Relaxed structures: P63/mmc Mg(0001) on Fm-3m Fe3Al(111)

7 cells of Mg(0001) on 4 of Fe3Al(111), with [41-50] along [10-1]; the film is strained by −2.1% and −2.1% in the plane and +1.1% along its normal. The learned potential PET-MAD placed the film on the substrate, for up to three pairs of terminations. DFT then relaxed up to 6 Å on each side of the interface, with the rest of the substrate held and the rest of the film rigid, and the same atoms of each slab alone.

The interface (Al16Fe48Mg35), relaxed in r2SCAN+rVV10:
99
Lattice="8.1382 0 0 -4.0691 7.0479 0 0 0 38.4" pbc="T T F"
Al 2.035 1.175 6.71
Al 6.104 1.175 6.71
Al 0 4.699 6.71
Al 4.069 4.699 6.71
Fe 0 2.349 7.54
Fe 4.069 2.349 7.54
Fe -2.035 5.873 7.54
Fe 2.035 5.873 7.54
Fe 0 0 8.371
Fe 4.069 0 8.371
Fe -2.035 3.524 8.371
Fe 2.035 3.524 8.371
Fe 2.035 1.175 9.201
Fe 6.104 1.175 9.201
Fe 0 4.699 9.201
Fe 4.069 4.699 9.201
Al 0 2.349 10.032
Al 4.069 2.349 10.032
Al -2.035 5.873 10.032
Al 2.035 5.873 10.032
Fe 0 0 10.863
Fe 4.069 0 10.863
Fe -2.035 3.524 10.863
Fe 2.035 3.524 10.863
Fe 2.035 1.175 11.693
Fe 6.104 1.175 11.693
Fe 0 4.699 11.693
Fe 4.069 4.699 11.693
Fe 0 2.349 12.524
Fe 4.069 2.349 12.524
Fe -2.035 5.873 12.524
Fe 2.035 5.873 12.524
Al 0 0 13.354
Al 4.069 0 13.354
Al -2.035 3.524 13.354
Al 2.035 3.524 13.354
Fe 2.027 1.181 14.171
Fe 6.091 1.181 14.17
Fe -0.009 4.704 14.198
Fe 4.058 4.703 14.168
Fe -0.029 2.358 15.023
Fe 4.047 2.368 15.022
Fe -2.067 5.888 15.023
Fe 2.013 5.893 15.022
Fe 4.031 0.013 15.822
Fe 8.101 0.024 15.842
Fe 1.988 3.548 15.82
Fe 6.076 3.552 15.841
Al 1.993 1.191 16.63
Al 6.066 1.197 16.626
Al 4.018 4.73 16.621
Al -0.038 4.726 16.688
Fe -0.034 2.349 17.607
Fe -2.105 5.895 17.615
Fe 2.01 5.918 17.644
Fe 4.037 2.378 17.695
Fe 1.92 3.591 18.24
Fe -0.069 6.985 18.238
Fe 8.097 0.028 18.311
Fe -1.974 3.59 18.282
Fe 2.209 1.343 19.045
Fe 5.83 1.288 19.042
Fe 4.023 4.473 19.034
Fe 0.005 4.749 19.198
Mg -0.065 1.95 20.326
Mg -2.438 6.11 20.333
Mg 2.44 6.132 20.419
Mg 4.01 0.618 21.073
Mg 5.512 3.207 21.071
Mg 2.511 3.257 21.056
Mg -0.074 4.704 21.778
Mg 1.097 1.395 23.312
Mg 4.572 5.368 23.298
Mg 6.284 0.376 23.4
Mg 3.984 2.378 23.797
Mg -1.265 3.326 23.975
Mg 1.733 4.418 23.963
Mg -0.721 6.448 23.957
Mg 4.583 0.714 26.413
Mg -0.649 1.721 26.413
Mg 2.257 2.728 26.413
Mg 5.164 3.735 26.413
Mg -0.068 4.742 26.413
Mg 2.839 5.748 26.413
Mg -2.393 6.755 26.413
Mg 6.329 0.378 29.033
Mg 1.097 1.384 29.033
Mg 4.004 2.391 29.033
Mg -1.228 3.398 29.033
Mg 1.679 4.405 29.033
Mg 4.585 5.412 29.033
Mg -0.647 6.418 29.033
Mg 4.583 0.714 31.675
Mg -0.648 1.721 31.675
Mg 2.258 2.728 31.675
Mg 5.165 3.735 31.675
Mg -0.067 4.742 31.675
Mg 2.839 5.748 31.675
Mg -2.392 6.755 31.675

The strained slab of P63/mmc Mg(0001) alone (Mg35), relaxed in r2SCAN+rVV10:
35
Lattice="8.1382 0 0 -4.0691 7.0479 0 0 0 24" pbc="T T F"
Mg 4.634 0.664 6.712
Mg -0.597 1.671 6.708
Mg 2.309 2.678 6.709
Mg 5.216 3.685 6.711
Mg -0.016 4.691 6.708
Mg 2.891 5.698 6.709
Mg -2.341 6.705 6.709
Mg 6.349 0.347 9.392
Mg 1.117 1.354 9.391
Mg 4.023 2.361 9.392
Mg -1.208 3.368 9.391
Mg 1.698 4.375 9.391
Mg 4.605 5.381 9.391
Mg -0.627 6.388 9.392
Mg 4.622 0.68 11.997
Mg -0.61 1.687 11.997
Mg 2.297 2.694 11.997
Mg 5.203 3.701 11.997
Mg -0.028 4.708 11.997
Mg 2.878 5.715 11.997
Mg -2.354 6.721 11.997
Mg 6.368 0.344 14.617
Mg 1.137 1.351 14.617
Mg 4.043 2.357 14.617
Mg -1.189 3.364 14.617
Mg 1.718 4.371 14.617
Mg 4.625 5.378 14.617
Mg -0.607 6.385 14.617
Mg 4.623 0.68 17.26
Mg -0.609 1.687 17.26
Mg 2.297 2.694 17.26
Mg 5.204 3.701 17.26
Mg -0.028 4.708 17.26
Mg 2.879 5.715 17.26
Mg -2.353 6.722 17.26

The interface (Al16Fe48Mg35), relaxed in r2SCAN+rVV10:
99
Lattice="8.1382 0 0 -4.0691 7.0479 0 0 0 38.4" pbc="T T F"
Fe 0 0 6.704
Fe 4.069 0 6.704
Fe -2.035 3.524 6.704
Fe 2.035 3.524 6.704
Al 2.035 1.175 7.535
Al 6.104 1.175 7.535
Al 0 4.699 7.535
Al 4.069 4.699 7.535
Fe 0 2.349 8.366
Fe 4.069 2.349 8.366
Fe -2.035 5.873 8.366
Fe 2.035 5.873 8.366
Fe 0 0 9.196
Fe 4.069 0 9.196
Fe -2.035 3.524 9.196
Fe 2.035 3.524 9.196
Fe 2.035 1.175 10.027
Fe 6.104 1.175 10.027
Fe 0 4.699 10.027
Fe 4.069 4.699 10.027
Al 0 2.349 10.857
Al 4.069 2.349 10.857
Al -2.035 5.873 10.857
Al 2.035 5.873 10.857
Fe 0 0 11.688
Fe 4.069 0 11.688
Fe -2.035 3.524 11.688
Fe 2.035 3.524 11.688
Fe 2.035 1.175 12.519
Fe 6.104 1.175 12.519
Fe 0 4.699 12.519
Fe 4.069 4.699 12.519
Fe 0 2.349 13.349
Fe 4.069 2.349 13.349
Fe -2.035 5.873 13.349
Fe 2.035 5.873 13.349
Al 4.07 0.004 14.194
Al 8.13 0.004 14.193
Al 2.031 3.526 14.202
Al 6.101 3.523 14.194
Fe 2.031 1.174 15.029
Fe -0.006 4.702 15.035
Fe 4.068 4.701 15.036
Fe 6.101 1.177 15.064
Fe -0.007 2.359 15.849
Fe 4.051 2.359 15.846
Fe 2.021 5.875 15.845
Fe -2.049 5.882 15.866
Fe 4.063 0.021 16.687
Fe 8.093 0.024 16.687
Fe 2.009 3.541 16.723
Fe 6.076 3.515 16.685
Al 2.016 1.16 17.555
Al 6.078 1.189 17.639
Al -0.055 4.718 17.563
Al 4.067 4.731 17.57
Fe 0.025 2.371 18.379
Fe 4.015 2.391 18.377
Fe 1.999 5.841 18.369
Fe -2.055 5.885 18.445
Fe 8.019 0.043 19.013
Fe 4.129 0.074 19.01
Fe 6.099 3.439 19.006
Fe 2.015 3.542 19.101
Mg 1.98 0.724 20.483
Mg 4.504 4.924 20.519
Mg -0.41 4.977 20.505
Mg 4.589 2.033 21.03
Mg -0.568 2.065 21.044
Mg 2.04 6.5 21.039
Mg 2.02 3.53 21.686
Mg 3.194 0.19 23.437
Mg -1.477 4.179 23.452
Mg 4.312 6.228 23.451
Mg 6.079 1.182 23.753
Mg 0.843 2.135 23.91
Mg 3.811 3.217 23.911
Mg 1.382 5.242 23.905
Mg 1.446 0.525 26.369
Mg 4.352 1.532 26.369
Mg -0.88 2.538 26.369
Mg 2.027 3.545 26.369
Mg 4.933 4.552 26.369
Mg -0.298 5.559 26.369
Mg 2.608 6.566 26.369
Mg 3.192 0.188 28.989
Mg 6.099 1.195 28.989
Mg 0.867 2.202 28.989
Mg 3.773 3.209 28.989
Mg -1.458 4.215 28.989
Mg 1.448 5.222 28.989
Mg 4.355 6.229 28.989
Mg 1.446 0.525 31.631
Mg 4.353 1.532 31.631
Mg -0.879 2.538 31.631
Mg 2.028 3.545 31.631
Mg 4.934 4.552 31.631
Mg -0.298 5.559 31.631
Mg 2.609 6.566 31.631

The interface (Al16Fe48Mg35), relaxed in r2SCAN+rVV10:
99
Lattice="8.1382 0 0 -4.0691 7.0479 0 0 0 38.4" pbc="T T F"
Fe 2.035 1.175 6.718
Fe 6.104 1.175 6.718
Fe 0 4.699 6.718
Fe 4.069 4.699 6.718
Fe 0 2.349 7.548
Fe 4.069 2.349 7.548
Fe -2.035 5.873 7.548
Fe 2.035 5.873 7.548
Fe 0 0 8.379
Fe 4.069 0 8.379
Fe -2.035 3.524 8.379
Fe 2.035 3.524 8.379
Al 2.035 1.175 9.209
Al 6.104 1.175 9.209
Al 0 4.699 9.209
Al 4.069 4.699 9.209
Fe 0 2.349 10.04
Fe 4.069 2.349 10.04
Fe -2.035 5.873 10.04
Fe 2.035 5.873 10.04
Fe 0 0 10.87
Fe 4.069 0 10.87
Fe -2.035 3.524 10.87
Fe 2.035 3.524 10.87
Fe 2.035 1.175 11.701
Fe 6.104 1.175 11.701
Fe 0 4.699 11.701
Fe 4.069 4.699 11.701
Al 0 2.349 12.532
Al 4.069 2.349 12.532
Al -2.035 5.873 12.532
Al 2.035 5.873 12.532
Fe 0 0 13.362
Fe 4.069 0 13.362
Fe -2.035 3.524 13.362
Fe 2.035 3.524 13.362
Fe 2.021 1.188 14.192
Fe 6.09 1.18 14.207
Fe -0.01 4.704 14.193
Fe 4.048 4.702 14.191
Fe -0.026 2.364 15.041
Fe 4.04 2.364 15.045
Fe -2.066 5.886 15.027
Fe 2.007 5.885 15.042
Al 4.038 0.019 15.852
Al 8.106 0.014 15.861
Al 2 3.541 15.884
Al 6.076 3.532 15.855
Fe 4.043 4.703 16.649
Fe 2.004 1.194 16.65
Fe 6.079 1.185 16.712
Fe -0.028 4.716 16.655
Fe -2.075 5.891 17.52
Fe -0.011 2.385 17.562
Fe 4.011 2.375 17.568
Fe 2.01 5.858 17.551
Fe 4.096 0.006 18.364
Fe 8.048 0.072 18.379
Fe 2.002 3.541 18.44
Fe 6.052 3.507 18.363
Al 2.028 1.056 19.049
Al -0.164 4.758 19.062
Al 4.132 4.804 19.051
Al 6.034 1.225 19.166
Mg 0.39 2.555 20.596
Mg 3.635 2.633 20.628
Mg 1.969 5.438 20.591
Mg -2.049 4.136 21.186
Mg -3.556 6.727 21.181
Mg -0.573 6.753 21.188
Mg 6.075 1.171 21.834
Mg 3.165 4.85 23.546
Mg 2.58 1.803 23.565
Mg 0.221 3.818 23.554
Mg -2.076 5.842 23.815
Mg -0.266 0.829 24.011
Mg 5.42 2.867 24
Mg 0.824 6.78 23.992
Mg 3.17 0.158 26.442
Mg 6.077 1.165 26.442
Mg 0.845 2.171 26.442
Mg 3.752 3.178 26.442
Mg -1.48 4.185 26.442
Mg 1.427 5.192 26.442
Mg 4.333 6.199 26.442
Mg -0.315 0.828 29.062
Mg 2.592 1.835 29.062
Mg 5.498 2.841 29.062
Mg 0.266 3.848 29.062
Mg 3.173 4.855 29.062
Mg -2.059 5.862 29.062
Mg 0.848 6.869 29.062
Mg 3.171 0.158 31.704
Mg 6.077 1.165 31.704
Mg 0.846 2.171 31.704
Mg 3.752 3.178 31.704
Mg -1.479 4.185 31.704
Mg 1.427 5.192 31.704
Mg 4.334 6.199 31.704
